Relaxed structures: P-3m1 NiTe2(0001) on R-3c CaCO3(0001)

7 cells of NiTe2(0001) on 4 of CaCO3(0001), with [41-50] along [1-210]; the film is strained by −1.7% and −1.7% in the plane and +2.6% along its normal. The learned potential PET-MAD placed the film on the substrate, for up to three pairs of terminations. DFT then relaxed up to 6 Å on each side of the interface, with the rest of the substrate held and the rest of the film rigid, and the same atoms of each slab alone.

The interface (28 C, 28 Ca, 21 Ni, 84 O and 42 Te atoms), relaxed in r2SCAN+rVV10:
203
Lattice="-10.0129 0 0 5.0064 -8.6714 0 0 0 48" pbc="T T F"
O -0.975 -7.702 6.81
Ca -0.009 -5.676 6.771
O -3.478 -3.366 6.81
Ca -2.512 -1.34 6.771
O -2.382 -6.046 7.131
O -4.885 -1.711 7.131
O 3.72 -7.646 7.286
C -2.137 -7.304 7.256
O 2.207 -5.974 7.347
O 1.216 -3.31 7.286
C -4.64 -2.968 7.256
O -0.296 -1.639 7.347
O 1.543 -8.08 7.399
C 2.522 -7.225 7.365
O -0.96 -3.744 7.399
C 0.018 -2.89 7.365
O -2.88 -8.118 7.868
O -5.383 -3.783 7.868
Ca -2.757 -4.474 8.73
Ca -5.26 -0.138 8.73
Ca -4.856 -8.603 8.802
Ca -7.36 -4.267 8.802
O -1.286 -5.86 10.013
O -3.79 -1.525 10.013
O 0.649 -6.951 10.084
C 0.004 -5.836 10.083
O 0.634 -4.717 10.136
O -1.854 -2.615 10.084
C -2.499 -1.5 10.083
O -1.869 -0.382 10.136
O -6.3 -5.789 10.236
O -8.803 -1.453 10.236
O -4.4 -6.931 10.308
C -5.022 -5.808 10.319
O -6.903 -2.595 10.308
C -7.525 -1.472 10.319
O -4.346 -4.724 10.406
O -6.85 -0.388 10.406
Ca -2.503 -7.226 11.595
Ca 2.503 -7.226 11.595
Ca -5.006 -2.89 11.595
Ca 0 -2.89 11.595
O -0.645 -7.553 12.993
O 4.361 -7.553 12.993
O -3.149 -5.454 12.993
O 1.858 -5.454 12.993
O -6.219 -4.336 12.993
C -2.503 -4.336 12.993
O -1.212 -4.336 12.993
C 2.503 -4.336 12.993
O -3.149 -3.218 12.993
O 1.858 -3.218 12.993
O -5.652 -1.118 12.993
O -0.645 -1.118 12.993
O -8.722 0 12.993
C -5.006 0 12.993
O -3.716 0 12.993
C 0 0 12.993
Ca -5.006 -5.781 14.392
Ca 0 -5.781 14.392
Ca -7.51 -1.445 14.392
Ca -2.503 -1.445 14.392
O -1.858 -8.344 15.79
O 3.149 -8.344 15.79
O -3.794 -7.226 15.79
C -2.503 -7.226 15.79
O 1.212 -7.226 15.79
C 2.503 -7.226 15.79
O -1.858 -6.108 15.79
O 3.149 -6.108 15.79
O -4.361 -4.008 15.79
O 0.645 -4.008 15.79
O -6.297 -2.89 15.79
C -5.006 -2.89 15.79
O -1.291 -2.89 15.79
C 0 -2.89 15.79
O -4.361 -1.773 15.79
O 0.645 -1.773 15.79
Ca -2.503 -4.336 17.188
Ca 2.503 -4.336 17.188
Ca -5.006 0 17.188
Ca 0 0 17.188
O -5.652 -6.899 18.587
O -0.645 -6.899 18.587
C -5.006 -5.781 18.587
O -3.716 -5.781 18.587
C 0 -5.781 18.587
O 1.291 -5.781 18.587
O -5.652 -4.663 18.587
O -0.645 -4.663 18.587
O -8.155 -2.563 18.587
O -3.149 -2.563 18.587
C -7.51 -1.445 18.587
O -6.219 -1.445 18.587
C -2.503 -1.445 18.587
O -1.212 -1.445 18.587
O -8.155 -0.327 18.587
O -3.149 -0.327 18.587
Ca -0.037 -2.888 19.895
Ca 2.422 -7.26 19.995
Ca -2.425 -7.24 20.037
Ca -4.963 -2.857 20.051
O 3.078 -5.428 21.225
O 1.184 -4.285 21.223
O -1.95 -3.183 21.226
O 0.581 -1.103 21.215
C -4.972 -8.621 21.335
C 2.469 -4.3 21.252
O -6.885 -3.206 21.332
O 3.762 -8.509 21.445
O -4.247 -7.565 21.385
O -1.83 -5.405 21.443
C -2.526 -4.324 21.392
C 0.032 -8.659 21.53
O -3.808 -4.37 21.534
O -4.236 -1.042 21.463
O -6.26 -0.078 21.547
O 0.595 -7.491 21.6
Ca -5.272 -5.923 22.697
Ca -7.811 -1.624 22.837
Ca -2.21 -1.471 22.847
Ca 0.111 -5.487 22.89
O -1.07 -3.632 23.925
O 1.151 -3.497 23.905
C 0.022 -2.9 23.943
O -0.072 -1.633 23.899
O -5.883 -2.044 24.028
C -2.625 -7.28 24.244
O -3.738 -6.665 24.238
O 3.279 -6.652 24.176
O -5.136 -4.151 24.182
C -4.945 -2.891 24.167
O -2.514 -8.542 24.318
O 2.104 -8.544 24.289
O -1.534 -6.567 24.255
C 2.203 -7.25 24.358
O -3.734 -2.458 24.362
Ca -0.171 -8.581 24.625
O 1.095 -6.629 24.654
Ca -2.88 -4.579 24.755
Te 1.922 -4.268 27.511
Te -8.819 -0.557 27.53
Te 2.642 -7.992 27.584
Te -0.964 -6.764 27.581
Te -4.505 -5.513 27.563
Te -1.659 -3.046 27.551
Te -5.241 -1.784 27.573
Ni 0.482 -8.401 28.932
Ni -3.108 -7.171 28.919
Ni 3.329 -5.911 28.894
Ni -0.228 -4.684 28.889
Ni -3.811 -3.445 28.916
Ni -7.4 -2.205 28.893
Ni -0.952 -0.968 28.903
Te -5.268 -7.579 30.207
Te 1.186 -6.325 30.197
Te -2.396 -5.096 30.226
Te -5.983 -3.855 30.219
Te 0.477 -2.622 30.19
Te -3.106 -1.384 30.238
Te -6.7 -0.144 30.225
Te 2.604 -7.806 32.924
Te -0.972 -6.568 32.924
Te -4.548 -5.329 32.924
Te 1.889 -4.09 32.924
Te -1.687 -2.851 32.924
Te -5.263 -1.613 32.924
Te -8.839 -0.374 32.924
Ni 0.459 -8.22 34.265
Ni -3.117 -6.981 34.265
Ni -6.693 -5.743 34.265
Ni -0.256 -4.504 34.265
Ni -3.832 -3.265 34.265
Ni -7.408 -2.026 34.265
Ni -0.971 -0.788 34.265
Te -1.686 -8.632 35.602
Te -5.262 -7.394 35.602
Te 1.175 -6.155 35.602
Te -2.401 -4.916 35.602
Te -5.977 -3.677 35.602
Te 0.46 -2.438 35.602
Te -3.117 -1.2 35.602
Te 2.597 -7.806 38.38
Te -0.979 -6.567 38.38
Te -4.555 -5.328 38.38
Te 1.882 -4.089 38.38
Te -1.694 -2.85 38.38
Te -5.27 -1.612 38.38
Te -8.846 -0.373 38.38
Ni 0.452 -8.217 39.701
Ni -3.124 -6.979 39.701
Ni 3.313 -5.74 39.701
Ni -0.263 -4.501 39.701
Ni -3.839 -3.262 39.701
Ni -7.415 -2.023 39.701
Ni -0.978 -0.785 39.701
Te -1.692 -8.631 41.068
Te -5.268 -7.392 41.068
Te 1.169 -6.153 41.068
Te -2.407 -4.914 41.068
Te -5.983 -3.676 41.068
Te 0.454 -2.437 41.068
Te -3.122 -1.198 41.068

The strained slab of P-3m1 NiTe2(0001) alone (21 Ni and 42 Te atoms), relaxed in r2SCAN+rVV10:
63
Lattice="-10.0129 0 0 5.0064 -8.6714 0 0 0 26.88" pbc="T T F"
Te 2.585 -8.011 6.694
Te -0.991 -6.772 6.694
Te -4.567 -5.533 6.694
Te 1.869 -4.294 6.694
Te -1.707 -3.056 6.694
Te -5.283 -1.817 6.694
Te -8.859 -0.578 6.694
Ni 0.428 -8.418 8.047
Ni -3.148 -7.18 8.047
Ni 3.289 -5.941 8.047
Ni -0.287 -4.702 8.047
Ni -3.863 -3.463 8.047
Ni -7.439 -2.225 8.047
Ni -1.002 -0.986 8.047
Te -5.307 -7.591 9.356
Te 1.13 -6.352 9.356
Te -2.446 -5.113 9.356
Te -6.022 -3.875 9.356
Te 0.415 -2.636 9.356
Te -3.161 -1.397 9.356
Te -6.737 -0.158 9.356
Te 2.578 -7.968 12.102
Te -0.998 -6.73 12.102
Te -4.574 -5.491 12.102
Te 1.862 -4.252 12.102
Te -1.714 -3.013 12.102
Te -5.29 -1.775 12.102
Te -8.866 -0.536 12.102
Ni 0.433 -8.382 13.443
Ni -3.143 -7.143 13.443
Ni 3.294 -5.905 13.443
Ni -0.283 -4.666 13.443
Ni -3.859 -3.427 13.443
Ni -7.435 -2.188 13.443
Ni -0.998 -0.95 13.443
Te -5.288 -7.556 14.78
Te 1.148 -6.317 14.78
Te -2.428 -5.078 14.78
Te -6.004 -3.839 14.78
Te 0.433 -2.6 14.78
Te -3.143 -1.362 14.78
Te -6.719 -0.123 14.78
Te 2.571 -7.968 17.559
Te -1.005 -6.729 17.559
Te -4.581 -5.49 17.559
Te 1.856 -4.251 17.559
Te -1.72 -3.013 17.559
Te -5.296 -1.774 17.559
Te -8.872 -0.535 17.559
Ni 0.426 -8.379 18.879
Ni -3.151 -7.14 18.879
Ni 3.286 -5.902 18.879
Ni -0.29 -4.663 18.879
Ni -3.866 -3.424 18.879
Ni -7.442 -2.185 18.879
Ni -1.005 -0.947 18.879
Te -5.294 -7.554 20.246
Te 1.143 -6.315 20.246
Te -2.433 -5.076 20.246
Te -6.009 -3.838 20.246
Te 0.427 -2.599 20.246
Te -3.149 -1.36 20.246
Te -6.725 -0.121 20.246
